Relaxed point defects in MgTe (P63mc)

Each is one defect in a periodic cell, named by the atoms that it adds and removes. Nearby atoms may have rearranged, and its site needn't be the most stable one. Unless it was free, the lattice is the bulk crystal's, which may come from another functional.

One interstitial Se atom (Mg32SeTe32), relaxed in r2SCAN+rVV10 with the lattice free:
65
Lattice="4.5849 7.8993 0.0186 4.611 -7.9144 -0.0116 -0.0226 -0.0565 -29.6946" pbc="T T T"
Te 4.575 -5.421 -27.002
Te 6.831 -1.511 -26.998
Te 2.249 -1.426 -26.937
Te 4.568 2.499 -26.888
Mg 6.88 1.135 -26.088
Mg 4.503 -2.802 -25.978
Mg 2.239 1.212 -26.013
Mg 4.527 5.17 -26.037
Se 3.468 -3.547 -23.595
Te 4.899 -1.296 -23.465
Te 2.092 1.334 -23.2
Te 6.756 1.297 -23.246
Te 4.457 5.229 -23.214
Mg 2.252 -1.42 -22.415
Mg 4.434 2.588 -22.312
Mg 4.497 -5.363 -22.209
Mg 7.159 -1.236 -22.002
Te 2.316 -1.386 -19.582
Te 4.585 2.573 -19.503
Te 4.61 -5.3 -19.448
Te 6.951 -1.356 -19.29
Mg 4.579 -2.652 -18.555
Mg 2.303 1.238 -18.594
Mg 6.879 1.323 -18.512
Mg 4.663 5.192 -18.525
Te 4.603 -2.669 -15.765
Te 2.296 1.271 -15.791
Te 6.893 1.291 -15.73
Te 4.613 5.221 -15.737
Mg 4.623 -5.316 -14.864
Mg 6.916 -1.37 -14.869
Mg 2.313 -1.359 -14.837
Mg 4.581 2.579 -14.833
Te 4.621 -5.333 -12.073
Te 2.314 -1.376 -12.051
Te 6.912 -1.386 -12.074
Te 4.598 2.569 -12.046
Mg 4.615 -2.693 -11.153
Mg 6.903 1.254 -11.152
Mg 2.298 1.264 -11.137
Mg 4.592 5.214 -11.141
Te 4.605 -2.688 -8.363
Te 2.294 1.27 -8.351
Te 6.896 1.26 -8.36
Te 4.587 5.22 -8.351
Mg 4.606 -5.333 -7.453
Mg 2.304 -1.377 -7.456
Mg 4.599 2.574 -7.451
Mg 6.903 -1.383 -7.444
Te 4.61 -5.351 -4.663
Te 2.304 -1.389 -4.668
Te 6.906 -1.4 -4.653
Te 4.6 2.558 -4.662
Mg 4.597 -2.705 -3.755
Mg 2.303 1.251 -3.75
Mg 6.89 1.244 -3.74
Mg 4.595 5.195 -3.738
Te 4.583 -2.697 -0.968
Te 2.304 1.26 -0.96
Te 6.876 1.25 -0.95
Te 4.597 5.195 -0.948
Mg 4.606 -5.35 -0.088
Mg 6.902 -1.408 -0.081
Mg 2.293 -1.378 -0.037
Mg 4.588 2.563 -0.001
